Relaxed structures from a DFT study of these cases:
- aniline adsorbed on Si(100)-(2×1), with one NH2 and one H on each dimer, and every NH2 on the same side of the row
- the reaction aniline → NHPh* + H* (by N-H scission, opening one of the surface's Si-Si bonds) on Si(100)-(2×1), with one NH2 and one H on each dimer, and every NH2 on the same side of the row
- the reaction NH2* + aniline → NHPh* + NH3 on Si(100)-(2×1), with one NH2 and one H on each dimer, and every NH2 on the same side of the row
- the reaction Si-H* + aniline → Si-NHPh* + H2 on Si(100)-(2×1), with one NH2 and one H on each dimer, and every NH2 on the same side of the row

They can include metastable forms and reference structures, such as a clean host or a free molecule. Learned potentials proposed many of the starting structures, and made any amorphous part.

A slab (C6H35N5Si56), relaxed in r2SCAN+rVV10 with the first 32 atoms held:
102
Lattice="10.8715 0 0 0 10.8715 0 0 0 32.5" pbc="T T F"
H 0.806 0.806 6.006
H 6.239 0.804 6
H 1.912 1.912 6.006
H 7.35 1.914 6
H 3.524 3.524 6.006
H 8.957 3.522 6
H 4.63 4.63 6.006
H 10.068 4.632 6
H 0.804 6.239 6
H 6.242 6.242 6.006
H 7.348 7.348 6.006
H 1.914 7.35 6
H 3.522 8.957 6
H 8.959 8.959 6.006
H 4.632 10.068 6
H 10.066 10.066 6.006
Si 0 0 6.928
Si 5.436 0 6.928
Si 2.718 2.718 6.928
Si 8.154 2.718 6.928
Si 0 5.436 6.928
Si 5.436 5.436 6.928
Si 2.718 8.154 6.928
Si 8.154 8.154 6.928
Si 4.077 1.359 8.287
Si 9.513 1.359 8.287
Si 1.359 4.077 8.287
Si 6.795 4.077 8.287
Si 4.077 6.795 8.287
Si 9.513 6.795 8.287
Si 1.359 9.513 8.287
Si 6.795 9.513 8.287
Si 8.129 0.022 9.643
Si 5.457 2.693 9.644
Si 10.85 2.742 9.642
Si 8.178 5.418 9.646
Si 2.694 5.457 9.642
Si 0.018 8.13 9.647
Si 5.415 8.179 9.642
Si 2.743 10.852 9.645
Si 1.362 1.365 10.919
Si 4.072 4.073 10.919
Si 6.799 6.806 10.922
Si 9.501 9.509 10.924
Si 6.794 1.355 11.082
Si 9.521 4.08 11.08
Si 1.355 6.787 11.08
Si 4.082 9.514 11.081
Si 5.445 5.429 12.219
Si 0.006 10.863 12.222
Si 2.713 2.723 12.252
Si 8.15 8.157 12.266
Si 8.163 2.714 12.466
Si 0.014 5.422 12.494
Si 2.723 8.144 12.465
Si 5.444 10.864 12.491
Si 9.597 1.284 13.704
Si 4.01 1.427 13.721
Si 6.737 4.151 13.703
Si 4.152 6.707 13.699
Si 9.448 6.856 13.733
Si 1.289 9.571 13.703
Si 1.439 3.999 13.77
Si 6.865 9.443 13.776
Si 2.217 0.484 14.915
Si 4.953 3.22 14.913
Si 7.636 5.947 14.931
Si 10.365 8.666 14.927
Si 0.502 2.178 14.977
Si 3.262 4.934 14.981
Si 5.895 7.648 14.969
Si 8.666 10.403 14.969
H 2.574 0.076 16.304
H 5.354 2.867 16.303
H 8.005 5.553 16.331
H 10.754 8.301 16.329
N 5.261 8.068 16.539
N 8.266 0.138 16.563
N 0.012 2.409 16.642
N 3.041 5.42 16.646
H 10.255 3.183 16.822
H 8.97 0.78 16.921
H 2.251 6.02 16.851
H 4.645 7.357 16.926
H 6.046 0.574 17.305
H 0.761 2.43 17.326
H 5.909 8.372 17.254
H 8.071 10.318 17.277
H 4.721 10.405 17.308
H 3.103 4.694 17.352
N 5.229 0.25 17.809
C 4.478 1.21 18.455
H 2.696 0.01 18.578
H 6.083 2.637 18.569
C 3.142 0.97 18.811
C 5.044 2.443 18.812
C 2.395 1.945 19.455
C 4.289 3.411 19.456
H 1.366 1.729 19.725
H 4.751 4.358 19.713
C 2.952 3.181 19.772
H 2.368 3.936 20.283

A slab (C6H35N5Si56), relaxed in r2SCAN+rVV10 with the first 32 atoms held:
102
Lattice="10.8715 0 0 0 10.8715 0 0 0 32.5" pbc="T T F"
H 0.806 0.806 6.006
H 6.239 0.804 6
H 1.912 1.912 6.006
H 7.35 1.914 6
H 3.524 3.524 6.006
H 8.957 3.522 6
H 4.63 4.63 6.006
H 10.068 4.632 6
H 0.804 6.239 6
H 6.242 6.242 6.006
H 7.348 7.348 6.006
H 1.914 7.35 6
H 3.522 8.957 6
H 8.959 8.959 6.006
H 4.632 10.068 6
H 10.066 10.066 6.006
Si 0 0 6.928
Si 5.436 0 6.928
Si 2.718 2.718 6.928
Si 8.154 2.718 6.928
Si 0 5.436 6.928
Si 5.436 5.436 6.928
Si 2.718 8.154 6.928
Si 8.154 8.154 6.928
Si 4.077 1.359 8.287
Si 9.513 1.359 8.287
Si 1.359 4.077 8.287
Si 6.795 4.077 8.287
Si 4.077 6.795 8.287
Si 9.513 6.795 8.287
Si 1.359 9.513 8.287
Si 6.795 9.513 8.287
Si 8.129 0.024 9.641
Si 5.456 2.697 9.645
Si 10.85 2.742 9.644
Si 8.177 5.414 9.644
Si 2.695 5.458 9.643
Si 0.024 8.128 9.643
Si 5.413 8.178 9.643
Si 2.741 10.851 9.645
Si 1.362 1.364 10.922
Si 4.075 4.08 10.924
Si 6.796 6.798 10.92
Si 9.508 9.509 10.912
Si 6.793 1.358 11.079
Si 9.516 4.08 11.083
Si 1.359 6.789 11.084
Si 4.076 9.511 11.082
Si 2.723 2.719 12.249
Si 5.44 5.438 12.237
Si 8.157 8.153 12.24
Si 0.001 10.863 12.221
Si 8.159 2.713 12.473
Si 0.007 5.429 12.492
Si 2.724 8.142 12.478
Si 5.444 10.864 12.479
Si 9.602 1.287 13.709
Si 4.012 1.423 13.725
Si 6.729 4.149 13.716
Si 4.174 6.733 13.733
Si 9.444 6.868 13.73
Si 6.885 9.448 13.732
Si 1.285 9.578 13.706
Si 1.45 4.01 13.752
Si 2.215 0.486 14.922
Si 4.933 3.227 14.926
Si 7.645 5.942 14.937
Si 10.367 8.666 14.94
Si 0.517 2.207 14.957
Si 3.242 4.964 14.983
Si 5.962 7.676 14.986
Si 8.677 10.393 14.968
H 2.591 0.061 16.301
H 5.351 2.855 16.318
H 8.025 5.555 16.335
H 10.753 8.295 16.339
N 8.371 0.039 16.61
N 0.143 2.647 16.62
N 2.946 5.501 16.611
N 5.691 8.162 16.63
H 7.773 0.853 16.697
H 10.561 3.547 16.729
H 2.711 6.475 16.745
H 5.198 9.028 16.811
H 10.448 1.953 17.102
H 2.409 4.928 17.247
H 8.01 10.189 17.224
H 5.361 7.457 17.277
H 1.993 2.541 17.733
H 3.634 2.97 17.725
N 2.9 2.454 18.187
H 5.369 1.531 18.515
C 3.248 1.184 18.602
C 4.592 0.808 18.741
H 1.214 0.523 18.824
C 2.258 0.244 18.921
C 4.926 10.403 19.169
C 2.604 9.841 19.342
H 5.972 10.135 19.275
C 3.939 9.467 19.466
H 1.819 9.132 19.578
H 4.205 8.474 19.807

A slab (C6H35N5Si56), relaxed in r2SCAN+rVV10 with the first 32 atoms held:
102
Lattice="10.8715 0 0 0 10.8715 0 0 0 32.5" pbc="T T F"
H 0.806 0.806 6.006
H 6.239 0.804 6
H 1.912 1.912 6.006
H 7.35 1.914 6
H 3.524 3.524 6.006
H 8.957 3.522 6
H 4.63 4.63 6.006
H 10.068 4.632 6
H 0.804 6.239 6
H 6.242 6.242 6.006
H 7.348 7.348 6.006
H 1.914 7.35 6
H 3.522 8.957 6
H 8.959 8.959 6.006
H 4.632 10.068 6
H 10.066 10.066 6.006
Si 0 0 6.928
Si 5.436 0 6.928
Si 2.718 2.718 6.928
Si 8.154 2.718 6.928
Si 0 5.436 6.928
Si 5.436 5.436 6.928
Si 2.718 8.154 6.928
Si 8.154 8.154 6.928
Si 4.077 1.359 8.287
Si 9.513 1.359 8.287
Si 1.359 4.077 8.287
Si 6.795 4.077 8.287
Si 4.077 6.795 8.287
Si 9.513 6.795 8.287
Si 1.359 9.513 8.287
Si 6.795 9.513 8.287
Si 8.132 0.021 9.64
Si 5.455 2.7 9.646
Si 10.85 2.744 9.641
Si 8.173 5.416 9.647
Si 2.693 5.458 9.642
Si 0.026 8.128 9.645
Si 5.415 8.176 9.644
Si 2.742 10.847 9.645
Si 1.362 1.366 10.915
Si 4.071 4.084 10.925
Si 6.788 6.794 10.931
Si 9.511 9.509 10.916
Si 6.796 1.356 11.073
Si 9.519 4.083 11.081
Si 1.364 6.792 11.085
Si 4.077 9.505 11.082
Si 0.005 0.001 12.221
Si 2.723 2.714 12.246
Si 8.16 8.15 12.242
Si 5.415 5.447 12.254
Si 8.159 2.716 12.464
Si 0.013 5.431 12.491
Si 2.736 8.131 12.489
Si 5.448 10.859 12.47
Si 9.591 1.287 13.711
Si 4.022 1.417 13.716
Si 1.438 3.994 13.748
Si 6.724 4.144 13.698
Si 9.45 6.863 13.737
Si 6.872 9.435 13.727
Si 1.299 9.584 13.693
Si 4.143 6.713 13.791
Si 2.221 0.497 14.912
Si 4.953 3.209 14.927
Si 7.64 5.927 14.919
Si 10.368 8.693 14.91
Si 0.5 2.198 14.957
Si 3.218 4.885 15.018
Si 5.969 7.652 14.991
Si 8.654 10.394 14.956
H 2.582 0.114 16.316
H 5.347 2.828 16.323
H 7.936 5.521 16.322
H 10.801 8.368 16.306
N 8.344 0.04 16.6
N 10.862 2.628 16.578
H 7.787 0.884 16.675
N 2.762 5.044 16.681
H 10.606 6.371 16.719
N 5.763 8.077 16.663
H 10.28 1.92 17.017
H 10.451 4.717 16.968
H 1.877 5.446 16.968
H 4.958 8.609 16.961
H 0.756 2.859 17.205
H 7.912 10.203 17.184
H 3.479 5.255 17.36
N 10.506 5.635 17.406
H 6.059 7.431 17.381
H 9.61 8.018 18.186
C 9.472 5.875 18.307
C 9.089 7.18 18.636
H 9.084 3.792 18.657
C 8.797 4.806 18.911
C 8.046 7.404 19.524
C 7.757 5.04 19.796
H 7.765 8.423 19.764
C 7.366 6.34 20.107
H 7.243 4.197 20.246
H 6.556 6.519 20.803

A slab (C6H35N5Si56), relaxed in r2SCAN+rVV10 with the first 32 atoms held:
102
Lattice="10.8715 0 0 0 10.8715 0 0 0 32.5" pbc="T T F"
H 0.806 0.806 6.006
H 6.239 0.804 6
H 1.912 1.912 6.006
H 7.35 1.914 6
H 3.524 3.524 6.006
H 8.957 3.522 6
H 4.63 4.63 6.006
H 10.068 4.632 6
H 0.804 6.239 6
H 6.242 6.242 6.006
H 7.348 7.348 6.006
H 1.914 7.35 6
H 3.522 8.957 6
H 8.959 8.959 6.006
H 4.632 10.068 6
H 10.066 10.066 6.006
Si 0 0 6.928
Si 5.436 0 6.928
Si 2.718 2.718 6.928
Si 8.154 2.718 6.928
Si 0 5.436 6.928
Si 5.436 5.436 6.928
Si 2.718 8.154 6.928
Si 8.154 8.154 6.928
Si 4.077 1.359 8.287
Si 9.513 1.359 8.287
Si 1.359 4.077 8.287
Si 6.795 4.077 8.287
Si 4.077 6.795 8.287
Si 9.513 6.795 8.287
Si 1.359 9.513 8.287
Si 6.795 9.513 8.287
Si 8.132 0.025 9.643
Si 5.459 2.699 9.644
Si 10.846 2.742 9.642
Si 8.172 5.413 9.645
Si 2.697 5.46 9.645
Si 0.027 8.132 9.643
Si 5.413 8.174 9.645
Si 2.74 10.845 9.643
Si 1.354 1.354 10.913
Si 4.082 4.084 10.924
Si 6.788 6.79 10.927
Si 9.517 9.515 10.914
Si 6.796 1.363 11.08
Si 9.511 4.078 11.081
Si 1.365 6.799 11.085
Si 4.073 9.504 11.083
Si 2.721 2.709 12.219
Si 8.165 8.149 12.222
Si 0.002 10.87 12.241
Si 5.432 5.437 12.266
Si 8.16 2.716 12.484
Si 0.006 5.435 12.474
Si 2.728 8.142 12.502
Si 5.442 10.861 12.465
Si 9.603 1.298 13.734
Si 4.005 1.419 13.701
Si 1.453 4.009 13.703
Si 6.735 4.148 13.74
Si 9.446 6.869 13.717
Si 6.892 9.446 13.7
Si 1.285 9.583 13.732
Si 4.169 6.732 13.782
Si 2.211 0.513 14.934
Si 4.923 3.207 14.916
Si 7.665 5.947 14.949
Si 10.354 8.666 14.943
Si 0.527 2.246 14.963
Si 3.224 4.922 14.98
Si 5.99 7.689 14.984
Si 8.659 10.392 14.961
H 2.598 0.145 16.335
H 5.268 2.779 16.307
H 8.082 5.58 16.337
H 10.73 8.282 16.342
N 8.285 0.012 16.596
N 0.24 2.766 16.61
N 2.804 5.278 16.649
N 5.757 8.226 16.62
H 7.791 0.894 16.668
H 10.464 3.54 16.718
H 2.462 6.218 16.811
H 5.124 9.005 16.751
H 2.129 4.621 17.031
H 7.781 10.186 17.134
H 10.819 2.031 17.243
H 5.555 7.49 17.299
H 6.109 3.393 18.184
H 4.641 5.289 18.262
H 8.394 2.5 18.453
C 6.904 4.034 18.546
N 5.354 5.911 18.625
C 8.192 3.538 18.695
C 6.617 5.365 18.86
C 9.214 4.353 19.171
H 10.217 3.962 19.296
C 7.646 6.179 19.346
H 5.003 6.506 19.36
C 8.927 5.674 19.501
H 7.436 7.219 19.572
H 9.711 6.322 19.875

A slab (C6H35N5Si56), relaxed in r2SCAN+rVV10 with the first 32 atoms held:
102
Lattice="10.8715 0 0 0 10.8715 0 0 0 32.5" pbc="T T F"
H 0.806 0.806 6.006
H 6.239 0.804 6
H 1.912 1.912 6.006
H 7.35 1.914 6
H 3.524 3.524 6.006
H 8.957 3.522 6
H 4.63 4.63 6.006
H 10.068 4.632 6
H 0.804 6.239 6
H 6.242 6.242 6.006
H 7.348 7.348 6.006
H 1.914 7.35 6
H 3.522 8.957 6
H 8.959 8.959 6.006
H 4.632 10.068 6
H 10.066 10.066 6.006
Si 0 0 6.928
Si 5.436 0 6.928
Si 2.718 2.718 6.928
Si 8.154 2.718 6.928
Si 0 5.436 6.928
Si 5.436 5.436 6.928
Si 2.718 8.154 6.928
Si 8.154 8.154 6.928
Si 4.077 1.359 8.287
Si 9.513 1.359 8.287
Si 1.359 4.077 8.287
Si 6.795 4.077 8.287
Si 4.077 6.795 8.287
Si 9.513 6.795 8.287
Si 1.359 9.513 8.287
Si 6.795 9.513 8.287
Si 8.132 0.026 9.644
Si 5.46 2.701 9.644
Si 10.844 2.742 9.641
Si 8.173 5.411 9.645
Si 2.697 5.461 9.646
Si 0.028 8.133 9.643
Si 5.414 8.172 9.643
Si 2.737 10.845 9.644
Si 1.347 1.353 10.914
Si 4.084 4.086 10.924
Si 6.787 6.787 10.925
Si 9.521 9.518 10.916
Si 6.801 1.37 11.082
Si 9.51 4.075 11.084
Si 1.363 6.798 11.086
Si 4.073 9.502 11.078
Si 2.717 2.709 12.21
Si 8.172 8.14 12.214
Si 10.868 0.004 12.254
Si 5.435 5.436 12.27
Si 8.161 2.72 12.499
Si 0.003 5.431 12.475
Si 2.73 8.141 12.498
Si 5.441 10.865 12.454
Si 4.005 1.423 13.687
Si 1.454 4.005 13.7
Si 9.444 6.864 13.72
Si 6.886 9.437 13.673
Si 1.289 9.578 13.729
Si 9.594 1.296 13.761
Si 6.733 4.154 13.756
Si 4.166 6.729 13.782
Si 2.222 0.509 14.925
Si 4.924 3.193 14.919
Si 10.352 8.669 14.928
Si 0.54 2.24 14.965
Si 3.226 4.917 14.981
Si 7.656 5.961 14.966
Si 5.977 7.705 14.981
Si 8.621 10.378 14.954
H 2.611 0.148 16.33
H 5.271 2.705 16.284
H 10.726 8.288 16.33
H 8.075 5.607 16.356
N 8.002 10.807 16.52
N 0.292 2.758 16.624
N 2.778 5.31 16.642
N 5.723 8.338 16.582
H 5.114 9.147 16.627
H 2.342 6.223 16.728
H 10.408 3.416 16.785
H 2.127 4.625 17.02
H 7.438 10.084 16.957
H 8.64 0.337 17.193
H 0.246 2.031 17.325
H 5.459 7.674 17.313
H 5.412 3.833 17.992
H 7.528 2.58 18.065
C 6.297 4.288 18.42
H 4.25 5.81 18.38
C 7.492 3.586 18.472
N 5.034 6.322 18.772
C 6.214 5.591 18.914
C 8.622 4.163 19.041
H 9.553 3.613 19.106
C 8.54 5.459 19.545
C 7.354 6.173 19.478
H 4.786 6.903 19.557
H 7.307 7.193 19.846
H 9.414 5.924 19.988

A slab (C6H35N5Si56), relaxed in r2SCAN+rVV10 with the first 32 atoms held:
102
Lattice="10.8715 0 0 0 10.8715 0 0 0 32.5" pbc="T T F"
H 0.806 0.806 6.006
H 6.239 0.804 6
H 1.912 1.912 6.006
H 7.35 1.914 6
H 3.524 3.524 6.006
H 8.957 3.522 6
H 4.63 4.63 6.006
H 10.068 4.632 6
H 0.804 6.239 6
H 6.242 6.242 6.006
H 7.348 7.348 6.006
H 1.914 7.35 6
H 3.522 8.957 6
H 8.959 8.959 6.006
H 4.632 10.068 6
H 10.066 10.066 6.006
Si 0 0 6.928
Si 5.436 0 6.928
Si 2.718 2.718 6.928
Si 8.154 2.718 6.928
Si 0 5.436 6.928
Si 5.436 5.436 6.928
Si 2.718 8.154 6.928
Si 8.154 8.154 6.928
Si 4.077 1.359 8.287
Si 9.513 1.359 8.287
Si 1.359 4.077 8.287
Si 6.795 4.077 8.287
Si 4.077 6.795 8.287
Si 9.513 6.795 8.287
Si 1.359 9.513 8.287
Si 6.795 9.513 8.287
Si 8.131 0.025 9.643
Si 5.458 2.697 9.642
Si 10.848 2.742 9.645
Si 8.174 5.415 9.644
Si 2.695 5.459 9.644
Si 0.024 8.13 9.642
Si 5.413 8.177 9.646
Si 2.741 10.848 9.643
Si 1.359 1.357 10.918
Si 4.078 4.078 10.92
Si 6.793 6.794 10.923
Si 9.513 9.512 10.915
Si 6.794 1.362 11.081
Si 9.51 4.079 11.082
Si 1.359 6.795 11.083
Si 4.075 9.513 11.084
Si 2.724 2.712 12.234
Si 5.437 5.432 12.245
Si 8.16 8.152 12.233
Si 0.004 10.865 12.234
Si 8.154 2.717 12.482
Si 0.003 5.434 12.48
Si 2.724 8.146 12.485
Si 5.442 10.869 12.478
Si 9.605 1.295 13.718
Si 4.011 1.431 13.726
Si 1.452 4.012 13.718
Si 6.724 4.15 13.735
Si 4.17 6.731 13.739
Si 9.442 6.867 13.726
Si 6.888 9.451 13.719
Si 1.287 9.579 13.727
Si 2.21 0.507 14.932
Si 4.922 3.23 14.947
Si 7.653 5.944 14.948
Si 10.358 8.664 14.944
Si 0.521 2.236 14.955
Si 3.225 4.956 14.973
Si 5.969 7.676 14.969
Si 8.671 10.397 14.964
H 2.584 0.133 16.335
H 5.297 2.84 16.344
H 8.05 5.563 16.336
H 10.738 8.285 16.345
N 8.332 0.038 16.603
N 0.178 2.714 16.601
N 2.828 5.44 16.606
N 5.664 8.189 16.611
H 7.814 0.906 16.677
H 10.596 3.615 16.708
H 2.402 6.356 16.682
H 5.001 8.946 16.721
H 10.53 2.021 17.13
H 2.244 4.78 17.108
H 7.866 10.211 17.172
H 5.43 7.445 17.258
H 8.967 3.094 18.66
H 6.516 3.302 18.728
C 8.511 4.071 18.78
C 7.129 4.191 18.824
N 10.705 5.109 18.759
C 9.323 5.206 18.891
H 0.226 4.2 18.952
C 6.527 5.433 18.994
H 5.447 5.515 19.028
C 8.715 6.453 19.068
C 7.335 6.558 19.125
H 0.358 5.854 19.19
H 9.334 7.341 19.15
H 6.889 7.536 19.265

A slab (H28N4Si56), relaxed in r2SCAN+rVV10 with the first 32 atoms held:
88
Lattice="10.8715 0 0 0 10.8715 0 0 0 32.5" pbc="T T F"
H 0.806 0.806 6.006
H 6.239 0.804 6
H 1.912 1.912 6.006
H 7.35 1.914 6
H 3.524 3.524 6.006
H 8.957 3.522 6
H 4.63 4.63 6.006
H 10.068 4.632 6
H 0.804 6.239 6
H 6.242 6.242 6.006
H 7.348 7.348 6.006
H 1.914 7.35 6
H 3.522 8.957 6
H 8.959 8.959 6.006
H 4.632 10.068 6
H 10.066 10.066 6.006
Si 0 0 6.928
Si 5.436 0 6.928
Si 2.718 2.718 6.928
Si 8.154 2.718 6.928
Si 0 5.436 6.928
Si 5.436 5.436 6.928
Si 2.718 8.154 6.928
Si 8.154 8.154 6.928
Si 4.077 1.359 8.287
Si 9.513 1.359 8.287
Si 1.359 4.077 8.287
Si 6.795 4.077 8.287
Si 4.077 6.795 8.287
Si 9.513 6.795 8.287
Si 1.359 9.513 8.287
Si 6.795 9.513 8.287
Si 8.13 0.022 9.645
Si 5.456 2.692 9.642
Si 10.849 2.741 9.643
Si 8.178 5.418 9.644
Si 2.695 5.459 9.643
Si 0.018 8.13 9.644
Si 5.414 8.178 9.645
Si 2.744 10.852 9.642
Si 1.366 1.364 10.918
Si 4.073 4.071 10.918
Si 6.8 6.803 10.924
Si 9.505 9.508 10.924
Si 6.789 1.355 11.083
Si 9.515 4.081 11.08
Si 1.355 6.793 11.08
Si 4.081 9.519 11.083
Si 5.451 5.418 12.221
Si 0.018 10.857 12.221
Si 2.714 2.722 12.251
Si 8.149 8.158 12.263
Si 8.155 2.715 12.468
Si 0.009 5.427 12.485
Si 2.721 8.153 12.467
Si 5.438 10.87 12.498
Si 9.596 1.278 13.682
Si 4.001 1.434 13.736
Si 6.732 4.144 13.726
Si 4.158 6.712 13.681
Si 9.447 6.859 13.729
Si 1.292 9.576 13.725
Si 1.432 4.004 13.755
Si 6.863 9.445 13.77
Si 2.207 0.502 14.944
Si 4.934 3.228 14.944
Si 7.639 5.952 14.931
Si 10.357 8.667 14.929
Si 0.483 2.189 14.956
Si 3.248 4.953 14.957
Si 5.894 7.65 14.96
Si 8.662 10.41 14.961
H 8.013 5.568 16.333
H 10.739 8.295 16.331
H 2.567 0.139 16.35
H 5.296 2.869 16.351
N 8.253 0.182 16.519
N 5.244 8.069 16.511
N 10.807 2.444 16.605
N 2.997 5.498 16.606
H 10.121 3.178 16.738
H 2.261 6.18 16.745
H 8.961 0.78 16.933
H 4.655 7.363 16.939
H 5.827 8.515 17.203
H 7.846 10.452 17.22
H 0.653 2.535 17.312
H 2.92 4.782 17.315

A slab (H28N4Si56), relaxed in r2SCAN+rVV10 with the first 32 atoms held:
88
Lattice="10.8715 0 0 0 10.8715 0 0 0 32.5" pbc="T T F"
H 0.806 0.806 6.006
H 6.239 0.804 6
H 1.912 1.912 6.006
H 7.35 1.914 6
H 3.524 3.524 6.006
H 8.957 3.522 6
H 4.63 4.63 6.006
H 10.068 4.632 6
H 0.804 6.239 6
H 6.242 6.242 6.006
H 7.348 7.348 6.006
H 1.914 7.35 6
H 3.522 8.957 6
H 8.959 8.959 6.006
H 4.632 10.068 6
H 10.066 10.066 6.006
Si 0 0 6.928
Si 5.436 0 6.928
Si 2.718 2.718 6.928
Si 8.154 2.718 6.928
Si 0 5.436 6.928
Si 5.436 5.436 6.928
Si 2.718 8.154 6.928
Si 8.154 8.154 6.928
Si 4.077 1.359 8.287
Si 9.513 1.359 8.287
Si 1.359 4.077 8.287
Si 6.795 4.077 8.287
Si 4.077 6.795 8.287
Si 9.513 6.795 8.287
Si 1.359 9.513 8.287
Si 6.795 9.513 8.287
Si 8.131 0.024 9.644
Si 5.457 2.699 9.644
Si 10.848 2.74 9.643
Si 8.173 5.415 9.644
Si 2.695 5.459 9.645
Si 0.026 8.13 9.642
Si 5.413 8.177 9.644
Si 2.741 10.847 9.643
Si 1.359 1.357 10.917
Si 4.078 4.081 10.924
Si 6.79 6.793 10.924
Si 9.515 9.512 10.916
Si 6.792 1.361 11.081
Si 9.512 4.078 11.078
Si 1.363 6.798 11.084
Si 4.075 9.51 11.082
Si 2.723 2.711 12.234
Si 8.163 8.146 12.232
Si 0.007 10.864 12.235
Si 5.43 5.441 12.253
Si 8.156 2.718 12.478
Si 0.007 5.43 12.474
Si 2.73 8.145 12.491
Si 5.436 10.868 12.477
Si 9.585 1.277 13.715
Si 4.005 1.425 13.728
Si 1.426 3.989 13.716
Si 6.723 4.146 13.729
Si 9.452 6.865 13.723
Si 6.877 9.439 13.71
Si 1.291 9.579 13.726
Si 4.149 6.717 13.763
Si 2.204 0.511 14.941
Si 4.931 3.217 14.942
Si 7.654 5.942 14.935
Si 10.356 8.671 14.93
Si 0.481 2.208 14.963
Si 3.203 4.899 14.97
Si 5.965 7.667 14.967
Si 8.635 10.389 14.96
H 2.583 0.135 16.341
H 5.294 2.856 16.349
H 8.025 5.568 16.34
H 10.732 8.288 16.33
N 8.099 0.043 16.52
N 10.824 2.534 16.595
N 2.697 5.127 16.628
N 5.729 8.198 16.618
H 9.964 3.064 16.67
H 1.954 5.793 16.794
H 5.06 8.944 16.762
H 8.767 0.539 17.096
H 7.574 10.244 17.067
H 0.649 2.964 17.193
H 3.421 5.253 17.322
H 5.583 7.485 17.318

A slab (C6H35N5Si56), relaxed in r2SCAN+rVV10 with the first 32 atoms held:
102
Lattice="10.8715 0 0 0 10.8715 0 0 0 32.5" pbc="T T F"
H 0.806 0.806 6.006
H 6.239 0.804 6
H 1.912 1.912 6.006
H 7.35 1.914 6
H 3.524 3.524 6.006
H 8.957 3.522 6
H 4.63 4.63 6.006
H 10.068 4.632 6
H 0.804 6.239 6
H 6.242 6.242 6.006
H 7.348 7.348 6.006
H 1.914 7.35 6
H 3.522 8.957 6
H 8.959 8.959 6.006
H 4.632 10.068 6
H 10.066 10.066 6.006
Si 0 0 6.928
Si 5.436 0 6.928
Si 2.718 2.718 6.928
Si 8.154 2.718 6.928
Si 0 5.436 6.928
Si 5.436 5.436 6.928
Si 2.718 8.154 6.928
Si 8.154 8.154 6.928
Si 4.077 1.359 8.287
Si 9.513 1.359 8.287
Si 1.359 4.077 8.287
Si 6.795 4.077 8.287
Si 4.077 6.795 8.287
Si 9.513 6.795 8.287
Si 1.359 9.513 8.287
Si 6.795 9.513 8.287
Si 8.151 0.019 9.647
Si 5.453 2.701 9.644
Si 10.845 2.742 9.648
Si 2.703 5.435 9.64
Si 8.174 5.409 9.643
Si 0.014 8.154 9.64
Si 5.413 8.178 9.641
Si 2.735 10.85 9.646
Si 1.347 1.355 10.93
Si 6.792 6.792 10.914
Si 4.06 4.048 10.956
Si 1.35 6.789 11.022
Si 9.542 9.544 10.966
Si 6.818 1.375 11.052
Si 9.503 4.07 11.088
Si 4.076 9.516 11.076
Si 5.428 5.433 12.238
Si 8.164 8.151 12.223
Si 0.028 0.043 12.331
Si 2.691 2.67 12.29
Si 5.471 0.023 12.431
Si 10.866 5.466 12.434
Si 2.702 8.114 12.422
Si 8.154 2.703 12.502
Si 4.056 1.408 13.736
Si 1.419 4.063 13.68
Si 6.712 4.155 13.726
Si 4.146 6.741 13.709
Si 9.439 6.867 13.717
Si 1.304 9.511 13.716
Si 6.874 9.451 13.677
Si 9.57 1.301 13.826
Si 4.909 3.252 14.945
Si 3.185 4.983 14.942
Si 7.617 5.979 14.91
Si 5.941 7.686 14.927
Si 10.364 8.644 14.944
Si 8.619 10.332 14.992
Si 2.944 10.612 14.976
Si 0.017 2.821 15.089
H 4.008 9.573 15.13
N 9.71 3.841 15.808
H 8.784 3.51 16.027
H 2.112 2.298 16.088
N 1.129 2.272 16.325
H 10.73 8.257 16.342
H 2.556 0.067 16.372
H 5.277 2.897 16.354
H 9.98 4.596 16.422
H 7.877 5.714 16.362
N 2.62 5.506 16.498
N 5.707 8.109 16.611
N 7.979 10.627 16.582
H 7.257 9.964 16.848
H 4.894 8.654 16.865
H 3.203 6.123 17.044
H 2.16 4.832 17.096
H 5.883 7.39 17.299
H 8.648 10.716 17.336
H 9.626 1.72 17.425
C 0.898 1.785 17.605
C 10.474 1.523 18.069
H 2.984 1.766 18.131
C 1.975 1.556 18.474
C 10.271 1.04 19.354
H 9.258 0.853 19.694
C 1.76 1.069 19.754
C 0.472 0.803 20.206
H 2.61 0.898 20.404
H 0.308 0.424 21.207
